Relaxed structures from a DFT study of Cu on Si's site at the C core of the basal 30° Shockley partial in SiC (P63mc)

They can include metastable forms and reference structures, such as a clean host or a free molecule. Learned potentials proposed many of the starting structures, and made any amorphous part.

The defect in the dipole's cell (C448CuSi447, net moment 1 μB), relaxed in r2SCAN:
896
Lattice="19.1785 -20.1684 -0.681 18.2296 20.1684 0.7312 0 0 12.3107" pbc="T T T"
Si 17.143 0.309 0.033
Si 20.818 -2.199 0.135
C 15.396 -0.338 0.088
C 17.269 -17.957 0.192
Si 20.833 -17.331 0.195
C 20.885 -15.441 0.248
C 20.898 -5.353 0.244
Si 19.106 -4.73 0.233
C 19.053 -2.835 0.163
C 24.432 -2.799 0.186
Si 15.494 -2.227 0.201
Si 26.208 -2.136 0.197
Cu 11.922 0.375 0.211
C 15.551 -15.435 0.286
Si 19.111 -14.809 0.26
C 19.139 -12.914 0.292
C 24.497 -12.921 0.313
Si 15.584 -12.29 0.327
Si 20.923 -12.289 0.292
C 15.593 -10.406 0.328
C 20.931 -10.397 0.303
Si 17.369 -9.774 0.305
Si 22.713 -9.76 0.323
C 17.364 -7.882 0.288
C 22.706 -7.859 0.318
Si 15.585 -7.266 0.304
Si 20.919 -7.244 0.285
C 15.566 -5.382 0.279
Si 13.787 -4.765 0.322
Si 24.473 -4.695 0.279
C 13.75 -2.877 0.295
C 13.805 -12.905 0.367
Si 26.285 -12.301 0.357
C 10.257 -10.392 0.431
C 26.285 -10.398 0.383
Si 12.037 -9.777 0.38
Si 28.069 -9.765 0.448
C 12.034 -7.896 0.363
Si 10.255 -7.288 0.424
Si 26.284 -7.209 0.391
C 10.254 -5.416 0.43
C 26.281 -5.298 0.358
Si 10.288 -2.301 0.36
C 28.066 -7.853 0.475
Si 8.489 -4.777 0.502
Si 29.896 -4.698 0.543
C 8.504 -2.89 0.542
C 31.674 -5.35 0.596
C 29.94 -2.801 0.603
Si 8.662 0.288 0.6
C 3.224 -2.842 0.668
Si 5.002 -2.218 0.654
Si 31.754 -2.192 0.69
C 5.076 -0.323 0.752
C 31.88 -0.297 0.837
Si 3.325 0.315 0.778
Si 35.421 0.321 0.838
Si 30.142 0.344 0.911
C 3.423 2.205 0.872
Si 7.041 2.802 0.934
C 8.836 2.141 0.976
C 30.201 2.242 1.026
Si 33.739 2.845 0.962
C 7.081 4.696 0.991
Si 5.296 5.345 0.963
Si 28.479 2.971 1.143
Si 10.686 5.299 1.108
Si 32.016 5.373 1.071
C 10.686 7.214 1.117
C 12.483 4.67 1.234
C 28.489 4.827 1.164
Si 26.709 5.42 1.241
C 26.707 7.298 1.233
Si 12.469 7.852 1.198
Si 28.487 7.904 1.175
C 12.463 9.753 1.211
Si 24.926 10.401 1.23
C 24.93 12.283 1.227
Si 12.472 12.923 1.246
C 24.997 2.253 1.315
Si 12.501 2.753 1.323
C 23.18 4.753 1.321
Si 16.072 5.346 1.32
Si 21.402 5.373 1.341
C 16.05 7.243 1.277
C 21.383 7.265 1.308
Si 17.826 7.875 1.301
Si 23.153 7.897 1.284
C 17.817 9.764 1.29
C 23.149 9.778 1.267
Si 14.247 10.389 1.258
Si 19.596 10.399 1.292
C 14.253 12.29 1.28
C 19.604 12.293 1.3
Si 17.828 12.915 1.308
Si 23.16 12.911 1.273
C 17.854 14.805 1.34
C 23.177 14.795 1.304
Si 16.082 15.438 1.338
Si 21.413 15.433 1.339
Si 25.072 0.353 1.437
C 14.323 2.168 1.409
C 19.702 2.215 1.426
Si 17.912 2.834 1.423
Si 23.221 2.865 1.371
C 17.862 4.724 1.354
C 16.134 17.334 1.4
Si 17.924 17.964 1.418
C 23.342 -0.297 1.527
Si 19.805 0.319 1.535
C 18.003 19.859 1.496
C 18.058 -0.325 1.576
Si 14.433 0.266 1.593
C 19.93 -17.959 1.72
Si 18.165 -17.329 1.739
C 16.397 -2.853 1.741
C 21.73 -2.822 1.697
Si 18.151 -2.213 1.691
Si 23.501 -2.181 1.69
C 18.214 -15.44 1.794
Si 16.445 -14.806 1.825
Si 21.789 -14.813 1.797
C 21.816 -12.914 1.828
Si 18.251 -12.291 1.836
Si 23.603 -12.29 1.85
C 18.26 -10.404 1.842
Si 20.038 -9.768 1.839
C 20.032 -7.873 1.826
Si 18.249 -7.255 1.82
C 18.228 -5.368 1.785
C 23.582 -5.333 1.82
Si 16.444 -4.746 1.8
Si 21.782 -4.717 1.777
C 27.207 -2.72 1.816
C 12.7 -0.472 1.8
C 16.47 -12.914 1.857
Si 12.923 -12.277 1.917
C 12.928 -10.4 1.911
C 23.608 -10.394 1.868
Si 14.703 -9.775 1.871
Si 25.392 -9.756 1.912
C 14.697 -7.886 1.852
C 25.387 -7.845 1.919
Si 12.915 -7.273 1.891
Si 23.597 -7.228 1.861
C 12.899 -5.389 1.88
Si 27.191 -4.653 1.903
Si 12.853 -2.287 1.855
Si 9.364 -9.775 1.979
C 9.363 -7.899 1.968
Si 7.592 -7.274 2.026
Si 28.965 -7.223 2.032
C 7.603 -5.396 2.049
Si 11.116 -4.77 1.956
C 11.073 -2.85 1.972
C 28.976 -5.317 2.05
Si 5.843 -4.746 2.109
Si 7.675 -2.25 2.122
Si 29.052 -2.159 2.144
Si 32.582 -4.722 2.159
C 5.884 -2.851 2.166
C 32.633 -2.825 2.227
Si 2.35 -2.207 2.217
C 7.835 -0.356 2.197
Si 34.433 -2.201 2.266
C 2.421 -0.312 2.294
Si 0.667 0.319 2.317
Si 6.027 0.294 2.28
Si 27.635 0.55 2.348
C 34.521 -0.306 2.366
Si 32.762 0.329 2.402
C 6.122 2.181 2.441
Si 4.34 2.824 2.428
C 29.274 -0.293 2.455
C 32.844 2.219 2.496
C 4.39 4.716 2.486
Si 9.777 2.727 2.608
Si 31.091 2.861 2.567
C 9.787 4.646 2.616
C 31.124 4.749 2.616
Si 7.997 5.313 2.554
C 8.005 7.225 2.58
Si 9.79 7.851 2.647
C 27.619 2.369 2.706
Si 29.369 5.418 2.696
C 13.37 7.223 2.749
C 29.375 7.295 2.706
C 9.785 9.757 2.676
Si 11.568 10.393 2.741
Si 25.85 2.918 2.825
C 25.826 4.791 2.798
Si 13.388 5.316 2.784
Si 24.053 5.397 2.844
C 18.719 7.254 2.846
C 24.042 7.282 2.821
Si 15.151 7.861 2.803
Si 20.492 7.884 2.844
Si 25.816 7.904 2.778
C 15.142 9.756 2.803
C 20.485 9.771 2.829
C 25.815 9.778 2.761
Si 16.924 10.393 2.826
Si 22.262 10.403 2.81
C 11.569 12.301 2.769
C 16.932 12.29 2.841
C 22.269 12.292 2.813
Si 15.153 12.915 2.829
Si 20.496 12.915 2.84
C 11.598 2.111 2.878
C 22.354 2.23 2.929
Si 15.227 2.811 2.938
C 15.184 4.704 2.856
C 20.525 4.736 2.891
Si 18.742 5.359 2.885
C 15.179 14.807 2.861
C 20.519 14.803 2.872
Si 18.751 15.436 2.888
C 18.797 17.33 2.946
C 26.054 -0.246 2.99
Si 22.445 0.335 3.046
C 17.03 2.2 2.97
Si 20.574 2.847 2.951
C 15.405 -0.347 3.138
C 20.698 -0.312 3.093
Si 17.147 0.305 3.088
C 19.052 -2.836 3.244
Si 20.815 -2.199 3.215
C 17.269 -17.957 3.269
Si 20.834 -17.332 3.27
C 20.886 -15.442 3.326
Si 19.111 -14.809 3.337
C 20.897 -5.354 3.324
Si 19.106 -4.731 3.312
C 24.449 -2.786 3.262
Si 15.495 -2.235 3.271
Si 26.236 -2.117 3.281
Si 11.79 0.221 3.302
C 15.552 -15.435 3.363
C 13.805 -12.905 3.444
C 19.14 -12.914 3.37
C 24.497 -12.921 3.39
Si 15.584 -12.29 3.403
Si 20.923 -12.289 3.369
C 15.593 -10.407 3.403
C 20.931 -10.398 3.381
Si 17.37 -9.776 3.382
Si 22.713 -9.762 3.401
C 12.034 -7.897 3.441
C 17.366 -7.885 3.364
C 22.706 -7.861 3.396
Si 15.587 -7.27 3.382
Si 20.918 -7.244 3.364
C 15.571 -5.39 3.355
C 26.283 -5.298 3.434
Si 13.792 -4.783 3.405
Si 24.479 -4.688 3.356
C 13.76 -2.91 3.371
C 10.256 -10.391 3.509
C 26.286 -10.401 3.459
Si 12.037 -9.778 3.457
Si 28.069 -9.766 3.525
Si 10.254 -7.291 3.494
Si 26.285 -7.209 3.467
C 10.249 -5.421 3.504
C 28.066 -7.854 3.552
Si 8.479 -4.79 3.592
Si 29.894 -4.699 3.625
Si 10.234 -2.325 3.613
C 31.673 -5.35 3.674
C 8.476 -2.916 3.653
C 3.224 -2.842 3.739
C 29.936 -2.803 3.694
Si 5.004 -2.219 3.722
Si 31.749 -2.187 3.774
C 5.085 -0.323 3.794
Si 3.33 0.314 3.835
Si 8.598 0.265 3.847
C 31.86 -0.293 3.933
Si 35.423 0.321 3.916
C 3.426 2.204 3.947
Si 30.102 0.352 4.006
Si 7.034 2.806 4.019
Si 33.739 2.845 4.039
Si 5.297 5.346 4.04
C 8.811 2.141 4.079
C 30.204 2.24 4.11
C 7.079 4.698 4.071
Si 32.017 5.373 4.148
Si 7.109 7.863 4.115
C 10.217 -0.515 4.177
Si 28.473 2.927 4.229
C 28.485 4.803 4.246
Si 10.696 5.296 4.187
C 10.687 7.212 4.194
C 12.497 4.679 4.315
Si 26.711 5.415 4.319
C 26.708 7.295 4.311
Si 12.47 7.849 4.274
Si 28.486 7.905 4.253
C 12.464 9.752 4.288
C 23.149 9.778 4.344
Si 14.247 10.388 4.335
Si 24.927 10.401 4.307
C 24.931 12.284 4.303
Si 12.472 12.923 4.323
Si 23.16 12.911 4.348
C 24.996 2.262 4.39
Si 12.532 2.784 4.407
Si 23.222 2.866 4.446
C 17.86 4.722 4.431
C 23.18 4.754 4.398
Si 16.07 5.342 4.396
Si 21.402 5.373 4.417
C 16.049 7.241 4.354
C 21.383 7.265 4.385
Si 17.825 7.874 4.378
Si 23.153 7.897 4.361
C 17.817 9.764 4.368
Si 19.596 10.398 4.369
C 14.253 12.29 4.357
C 19.604 12.292 4.378
Si 17.828 12.915 4.386
C 17.854 14.805 4.418
C 23.177 14.795 4.376
Si 16.083 15.438 4.416
Si 21.413 15.433 4.414
Si 25.112 0.37 4.498
C 14.352 2.183 4.487
C 19.7 2.214 4.504
Si 17.909 2.832 4.5
C 16.135 17.333 4.477
Si 17.924 17.964 4.495
C 23.363 -0.288 4.587
Si 19.796 0.319 4.614
C 18.004 19.859 4.575
C 18.041 -0.323 4.657
Si 14.535 0.289 4.664
C 19.932 -17.96 4.797
Si 18.166 -17.33 4.817
C 16.389 -2.849 4.822
C 21.735 -2.82 4.772
Si 18.146 -2.211 4.77
Si 23.506 -2.173 4.762
C 12.85 -0.379 4.774
C 18.214 -15.44 4.871
Si 16.445 -14.807 4.903
Si 21.787 -14.81 4.875
C 16.469 -12.914 4.935
C 21.815 -12.913 4.906
Si 18.25 -12.291 4.914
Si 23.604 -12.291 4.928
C 18.259 -10.403 4.92
C 23.609 -10.394 4.946
Si 14.708 -9.781 4.949
Si 20.038 -9.768 4.917
C 14.707 -7.899 4.931
C 20.031 -7.873 4.904
Si 18.247 -7.255 4.898
Si 23.598 -7.229 4.937
C 18.225 -5.367 4.863
C 23.583 -5.333 4.894
Si 16.44 -4.743 4.879
Si 21.785 -4.716 4.854
C 27.198 -2.73 4.897
Si 12.88 -2.274 4.899
Si 12.923 -12.276 4.994
C 12.928 -10.399 4.989
Si 25.393 -9.757 4.989
C 9.365 -7.892 5.048
C 25.388 -7.845 4.996
Si 12.93 -7.295 4.971
C 12.928 -5.432 4.961
Si 11.157 -4.844 5.03
Si 27.189 -4.656 4.982
C 11.171 -3.015 5.037
Si 9.365 -9.772 5.058
Si 7.59 -7.277 5.106
Si 28.965 -7.224 5.109
C 7.592 -5.404 5.132
C 28.974 -5.32 5.129
Si 5.831 -4.754 5.188
Si 32.584 -4.723 5.236
C 5.846 -2.867 5.247
Si 7.605 -2.249 5.205
Si 29.023 -2.147 5.223
C 32.638 -2.828 5.303
Si 2.357 -2.208 5.295
Si 34.435 -2.201 5.343
C 7.615 -0.355 5.3
C 2.44 -0.312 5.371
C 34.528 -0.307 5.441
Si 0.676 0.318 5.394
Si 5.93 0.306 5.37
C 29.162 -0.262 5.516
Si 32.774 0.33 5.471
C 6.099 2.192 5.521
Si 4.331 2.834 5.508
C 32.848 2.22 5.574
Si 31.096 2.863 5.641
C 4.385 4.723 5.563
Si 8 5.313 5.631
Si 9.797 2.743 5.678
C 9.793 4.655 5.694
C 31.126 4.751 5.693
C 8.006 7.225 5.659
Si 9.791 7.851 5.724
C 27.59 2.373 5.779
Si 29.37 5.42 5.765
C 13.371 7.227 5.829
C 29.376 7.296 5.78
C 9.786 9.757 5.753
C 25.815 9.78 5.839
Si 11.568 10.393 5.818
C 11.569 12.301 5.847
C 10.242 -0.519 5.908
C 11.633 2.151 5.942
Si 25.836 2.929 5.9
C 15.186 4.71 5.939
C 25.82 4.798 5.878
Si 13.389 5.322 5.866
Si 24.049 5.401 5.922
C 18.72 7.254 5.923
C 24.04 7.285 5.899
Si 15.151 7.863 5.881
Si 20.492 7.884 5.921
Si 25.816 7.905 5.855
C 15.142 9.757 5.88
C 20.486 9.771 5.907
Si 16.925 10.393 5.904
Si 22.262 10.404 5.888
C 16.932 12.29 5.919
C 22.27 12.294 5.891
Si 15.153 12.914 5.906
Si 20.497 12.916 5.918
C 15.18 14.807 5.939
C 20.521 14.804 5.949
C 25.947 -0.284 6.047
C 22.358 2.23 6.006
Si 15.231 2.819 6.023
Si 20.576 2.847 6.027
C 20.526 4.736 5.968
Si 18.743 5.359 5.962
Si 18.752 15.437 5.966
C 18.801 17.332 6.024
Si 22.457 0.336 6.114
Si 27.589 0.554 6.142
C 17.032 2.204 6.054
C 15.395 -0.333 6.247
C 20.708 -0.311 6.166
Si 11.866 0.263 6.21
Si 17.144 0.309 6.187
C 17.269 -17.958 6.347
Si 20.833 -17.332 6.349
C 19.054 -2.835 6.319
C 24.432 -2.799 6.341
Si 20.819 -2.199 6.291
C 15.551 -15.436 6.442
C 20.885 -15.441 6.403
Si 19.111 -14.809 6.415
C 19.14 -12.914 6.447
Si 20.923 -12.289 6.447
C 17.363 -7.881 6.444
Si 20.919 -7.244 6.441
C 15.564 -5.379 6.435
C 20.898 -5.353 6.4
Si 19.107 -4.73 6.389
Si 24.473 -4.695 6.434
Si 15.493 -2.222 6.358
Si 26.208 -2.136 6.352
C 13.805 -12.905 6.522
C 24.499 -12.924 6.468
Si 15.584 -12.29 6.483
C 15.592 -10.406 6.484
C 20.931 -10.397 6.459
C 26.286 -10.4 6.537
Si 12.036 -9.778 6.537
Si 17.369 -9.774 6.46
Si 22.713 -9.761 6.478
C 12.033 -7.897 6.521
C 22.706 -7.86 6.473
Si 15.583 -7.264 6.46
Si 26.285 -7.209 6.546
C 26.281 -5.297 6.514
Si 13.784 -4.761 6.48
C 13.745 -2.868 6.451
Si 10.253 -2.319 6.506
C 10.256 -10.392 6.587
Si 28.069 -9.765 6.602
C 28.066 -7.853 6.63
Si 10.254 -7.287 6.581
C 10.251 -5.414 6.589
Si 8.481 -4.784 6.658
Si 29.896 -4.698 6.698
C 8.489 -2.905 6.698
Si 8.668 0.251 6.749
C 31.674 -5.35 6.751
C 3.223 -2.843 6.824
C 29.94 -2.801 6.759
Si 5.002 -2.219 6.81
Si 31.754 -2.191 6.845
C 5.076 -0.325 6.907
Si 3.326 0.314 6.934
C 31.88 -0.297 6.992
Si 35.422 0.321 6.993
C 3.423 2.204 7.027
Si 30.142 0.344 7.066
C 8.843 2.119 7.136
Si 7.046 2.792 7.088
Si 33.739 2.844 7.117
C 7.086 4.689 7.146
Si 5.3 5.341 7.117
C 30.201 2.242 7.181
Si 32.016 5.373 7.226
Si 7.109 7.864 7.192
Si 28.479 2.971 7.298
C 28.489 4.827 7.32
Si 10.695 5.301 7.268
C 10.688 7.215 7.273
Si 28.486 7.903 7.33
C 12.493 4.685 7.4
Si 26.708 5.42 7.397
C 16.051 7.246 7.432
C 26.707 7.298 7.389
Si 12.471 7.856 7.352
Si 23.152 7.897 7.44
C 12.463 9.756 7.365
C 17.818 9.765 7.445
C 23.149 9.777 7.422
Si 14.248 10.39 7.413
Si 19.596 10.399 7.447
Si 24.926 10.4 7.386
C 14.253 12.291 7.435
C 24.93 12.282 7.384
Si 12.473 12.923 7.401
Si 23.16 12.91 7.428
C 24.996 2.253 7.471
Si 12.52 2.786 7.492
Si 23.221 2.865 7.526
C 17.863 4.726 7.508
C 23.18 4.753 7.477
Si 16.075 5.349 7.474
Si 21.402 5.373 7.496
C 21.382 7.265 7.463
Si 17.827 7.876 7.455
C 19.604 12.293 7.455
Si 17.828 12.915 7.463
C 17.854 14.805 7.495
C 23.177 14.794 7.46
Si 16.082 15.438 7.493
Si 21.412 15.432 7.495
Si 25.072 0.353 7.592
C 14.337 2.19 7.571
C 19.704 2.216 7.581
Si 17.915 2.837 7.578
C 16.134 17.334 7.555
Si 17.924 17.964 7.573
C 18.061 -0.322 7.73
C 23.342 -0.297 7.682
Si 19.808 0.32 7.69
C 18.004 19.859 7.651
Si 18.152 -2.211 7.846
Si 23.501 -2.181 7.845
Si 14.448 0.298 7.759
C 19.93 -17.959 7.875
Si 18.165 -17.329 7.894
C 18.214 -15.44 7.949
C 18.227 -5.366 7.94
Si 21.783 -4.717 7.933
C 16.396 -2.847 7.896
C 21.731 -2.822 7.853
C 12.656 -0.349 7.857
Si 16.445 -14.806 7.98
Si 21.789 -14.813 7.951
C 16.47 -12.914 8.012
C 21.816 -12.915 7.983
Si 18.251 -12.29 7.991
Si 23.603 -12.29 8.004
C 18.26 -10.403 7.997
C 23.608 -10.393 8.023
Si 14.702 -9.773 8.026
Si 20.038 -9.767 7.995
C 14.695 -7.883 8.008
C 20.031 -7.872 7.982
Si 12.914 -7.268 8.047
Si 18.248 -7.253 7.975
Si 23.597 -7.228 8.016
C 12.895 -5.381 8.035
C 23.582 -5.333 7.975
Si 16.442 -4.74 7.955
C 27.207 -2.72 7.971
Si 12.831 -2.23 7.98
Si 12.923 -12.277 8.072
C 12.927 -10.4 8.067
Si 9.364 -9.774 8.135
Si 25.392 -9.756 8.066
C 9.363 -7.898 8.125
C 25.387 -7.845 8.074
Si 11.116 -4.756 8.111
Si 27.191 -4.653 8.059
C 11.07 -2.827 8.122
Si 7.591 -7.274 8.184
Si 28.965 -7.222 8.187
C 7.601 -5.397 8.209
C 28.976 -5.317 8.205
Si 5.842 -4.747 8.265
Si 32.582 -4.722 8.314
C 5.881 -2.853 8.324
Si 7.671 -2.255 8.279
Si 29.052 -2.159 8.299
C 32.633 -2.825 8.383
Si 2.35 -2.208 8.373
Si 34.433 -2.201 8.422
C 7.834 -0.363 8.357
Si 6.028 0.291 8.435
C 2.422 -0.312 8.451
C 34.522 -0.306 8.521
Si 0.668 0.319 8.472
Si 27.635 0.55 8.503
C 29.274 -0.293 8.611
Si 32.762 0.329 8.558
C 6.12 2.179 8.595
Si 4.34 2.823 8.582
C 4.39 4.716 8.64
C 32.844 2.219 8.651
Si 31.091 2.861 8.722
Si 7.995 5.316 8.709
C 8.004 7.228 8.736
Si 9.773 2.736 8.761
C 9.786 4.653 8.771
C 31.124 4.749 8.771
Si 9.79 7.855 8.801
C 9.785 9.76 8.83
C 27.619 2.369 8.861
Si 13.395 5.339 8.937
Si 29.369 5.418 8.851
C 13.375 7.239 8.904
C 29.376 7.295 8.861
Si 25.816 7.904 8.934
C 25.815 9.778 8.917
Si 11.569 10.394 8.896
C 11.569 12.302 8.925
C 11.596 2.138 9.028
Si 25.85 2.918 8.98
C 15.188 4.716 9.013
C 20.525 4.736 9.047
C 25.826 4.791 8.954
Si 18.743 5.36 9.041
Si 24.052 5.397 9
C 18.719 7.255 9.002
C 24.042 7.283 8.976
Si 15.154 7.868 8.959
Si 20.492 7.885 9
C 15.144 9.761 8.958
C 20.486 9.771 8.984
Si 16.926 10.395 8.982
Si 22.262 10.403 8.966
C 16.933 12.292 8.997
C 22.269 12.292 8.969
Si 15.153 12.915 8.984
Si 20.496 12.916 8.996
C 15.179 14.808 9.017
C 20.519 14.803 9.028
Si 18.751 15.436 9.044
C 26.054 -0.246 9.146
C 17.036 2.207 9.127
C 22.354 2.23 9.085
Si 15.236 2.826 9.098
Si 20.574 2.848 9.106
C 18.798 17.33 9.102
C 20.699 -0.311 9.249
Si 17.154 0.312 9.243
Si 22.445 0.336 9.202
C 15.411 -0.332 9.285
C 17.269 -17.957 9.424
Si 20.834 -17.332 9.426
C 19.052 -2.834 9.399
C 24.449 -2.786 9.418
Si 15.493 -2.221 9.423
Si 20.815 -2.199 9.371
Si 26.236 -2.117 9.436
C 15.552 -15.435 9.519
C 20.886 -15.441 9.481
Si 19.111 -14.809 9.492
C 19.14 -12.914 9.525
C 24.495 -12.918 9.545
Si 20.923 -12.289 9.524
C 20.931 -10.397 9.536
Si 17.369 -9.773 9.537
C 17.362 -7.88 9.519
Si 15.583 -7.263 9.537
Si 20.918 -7.244 9.519
C 15.564 -5.377 9.509
C 20.897 -5.353 9.479
Si 19.105 -4.729 9.467
Si 24.479 -4.688 9.511
C 13.744 -2.864 9.505
Si 11.791 0.271 9.472
C 13.806 -12.905 9.6
Si 15.584 -12.29 9.559
Si 26.284 -12.3 9.588
C 15.592 -10.405 9.558
C 26.286 -10.397 9.614
Si 12.036 -9.776 9.612
Si 22.713 -9.761 9.556
C 12.033 -7.894 9.596
C 22.705 -7.861 9.551
Si 10.254 -7.285 9.649
Si 26.285 -7.209 9.623
C 26.283 -5.297 9.589
Si 13.784 -4.758 9.552
C 10.256 -10.39 9.665
Si 28.069 -9.764 9.68
C 28.067 -7.853 9.707
C 10.251 -5.412 9.659
Si 8.482 -4.785 9.747
C 31.673 -5.35 9.829
Si 29.894 -4.699 9.78
C 8.484 -2.907 9.81
C 29.936 -2.803 9.849
Si 10.242 -2.307 9.772
C 3.224 -2.842 9.896
Si 5.005 -2.219 9.88
Si 31.749 -2.187 9.93
C 5.088 -0.324 9.952
Si 3.331 0.314 9.992
Si 8.596 0.279 9.999
C 31.86 -0.293 10.088
Si 35.423 0.321 10.071
C 3.426 2.204 10.102
Si 30.102 0.352 10.161
C 8.797 2.155 10.225
Si 7.025 2.813 10.169
Si 33.739 2.845 10.194
C 7.074 4.705 10.224
Si 5.293 5.349 10.194
C 30.204 2.24 10.265
Si 10.693 5.31 10.34
Si 32.017 5.373 10.303
C 10.687 7.221 10.348
C 10.222 -0.486 10.366
Si 28.473 2.927 10.385
C 28.485 4.803 10.401
Si 12.471 7.855 10.43
Si 28.486 7.906 10.408
C 12.464 9.756 10.444
C 24.996 2.262 10.545
Si 12.523 2.82 10.545
C 12.5 4.71 10.459
Si 26.711 5.415 10.475
C 16.049 7.245 10.511
C 21.382 7.266 10.541
C 26.708 7.295 10.466
Si 17.826 7.875 10.534
Si 23.153 7.898 10.517
C 17.817 9.765 10.523
C 23.149 9.778 10.5
Si 14.248 10.39 10.491
Si 19.596 10.399 10.525
Si 24.927 10.402 10.463
C 14.253 12.291 10.513
C 19.604 12.293 10.534
C 24.93 12.284 10.46
Si 12.472 12.924 10.479
Si 17.828 12.915 10.541
Si 23.16 12.911 10.504
C 23.177 14.795 10.534
C 14.349 2.201 10.64
Si 23.222 2.866 10.602
C 17.861 4.725 10.588
C 23.18 4.754 10.554
Si 16.072 5.347 10.554
Si 21.402 5.373 10.573
C 17.854 14.805 10.573
Si 16.082 15.438 10.571
Si 21.413 15.433 10.57
C 16.135 17.333 10.633
C 23.362 -0.288 10.742
Si 25.112 0.37 10.653
C 19.701 2.215 10.661
Si 17.911 2.835 10.658
Si 17.924 17.964 10.651
C 18.004 19.859 10.73
C 12.885 -0.388 10.832
C 18.042 -0.321 10.812
Si 14.546 0.311 10.822
Si 19.796 0.32 10.77
C 21.735 -2.819 10.927
Si 18.144 -2.21 10.924
Si 23.506 -2.173 10.918
C 19.933 -17.96 10.952
Si 18.166 -17.33 10.972
C 18.214 -15.44 11.027
Si 21.786 -14.809 11.03
C 18.224 -5.366 11.018
C 23.583 -5.333 11.05
Si 16.439 -4.74 11.033
Si 21.785 -4.716 11.009
C 16.386 -2.846 10.973
Si 16.445 -14.806 11.058
C 16.47 -12.913 11.09
C 21.815 -12.912 11.061
Si 12.924 -12.276 11.149
Si 18.25 -12.29 11.069
Si 23.602 -12.29 11.083
C 12.928 -10.398 11.143
C 18.259 -10.403 11.075
C 23.608 -10.393 11.102
Si 14.707 -9.779 11.104
Si 20.038 -9.768 11.072
Si 25.392 -9.756 11.145
C 14.706 -7.896 11.085
C 20.03 -7.872 11.059
Si 12.931 -7.289 11.123
Si 18.247 -7.254 11.053
Si 23.598 -7.228 11.092
C 12.929 -5.421 11.11
Si 27.189 -4.656 11.137
C 27.198 -2.73 11.053
Si 12.876 -2.251 11.071
Si 9.365 -9.771 11.212
C 9.366 -7.891 11.202
C 25.388 -7.844 11.152
Si 11.158 -4.834 11.186
C 11.175 -3.002 11.195
Si 7.59 -7.274 11.262
Si 28.965 -7.224 11.265
C 7.595 -5.399 11.288
C 28.974 -5.32 11.284
Si 5.833 -4.753 11.344
Si 32.584 -4.723 11.391
C 5.851 -2.865 11.404
Si 7.611 -2.245 11.362
Si 29.023 -2.147 11.378
C 32.638 -2.828 11.458
Si 2.357 -2.208 11.451
Si 34.435 -2.201 11.498
C 7.622 -0.35 11.456
C 2.44 -0.312 11.527
Si 0.676 0.318 11.549
Si 5.93 0.31 11.53
C 34.528 -0.306 11.596
Si 32.774 0.33 11.626
C 29.162 -0.262 11.671
C 6.097 2.195 11.676
C 32.848 2.22 11.729
Si 4.329 2.836 11.663
C 4.384 4.725 11.718
Si 9.773 2.773 11.813
Si 31.096 2.863 11.796
C 9.774 4.682 11.844
C 31.126 4.751 11.848
Si 7.989 5.328 11.785
C 8 7.235 11.813
C 27.59 2.373 11.934
Si 29.37 5.42 11.92
C 29.376 7.296 11.935
Si 9.788 7.854 11.88
C 9.785 9.759 11.909
C 10.207 -0.494 12.013
C 11.573 2.239 12.018
C 25.82 4.798 12.033
Si 13.387 5.324 12.019
C 13.37 7.229 11.987
Si 15.151 7.864 12.038
Si 25.817 7.905 12.011
C 15.142 9.758 12.036
C 25.816 9.78 11.994
Si 11.568 10.394 11.974
Si 22.262 10.404 12.044
C 11.569 12.301 12.003
C 22.27 12.294 12.047
Si 25.836 2.929 12.055
C 15.183 4.711 12.096
C 20.526 4.736 12.124
Si 18.743 5.36 12.119
Si 24.049 5.401 12.077
C 18.72 7.255 12.079
C 24.041 7.285 12.054
Si 20.492 7.885 12.077
C 20.486 9.771 12.062
Si 16.925 10.393 12.06
C 16.932 12.29 12.074
Si 15.153 12.915 12.062
Si 20.497 12.916 12.073
C 15.18 14.807 12.094
C 20.52 14.804 12.105
Si 18.752 15.437 12.122
C 25.947 -0.284 12.202
C 17.029 2.204 12.209
C 22.358 2.23 12.162
Si 15.225 2.819 12.179
Si 20.576 2.847 12.184
C 18.801 17.332 12.18
C 20.707 -0.311 12.322
Si 22.456 0.336 12.269
Si 27.589 0.554 12.297
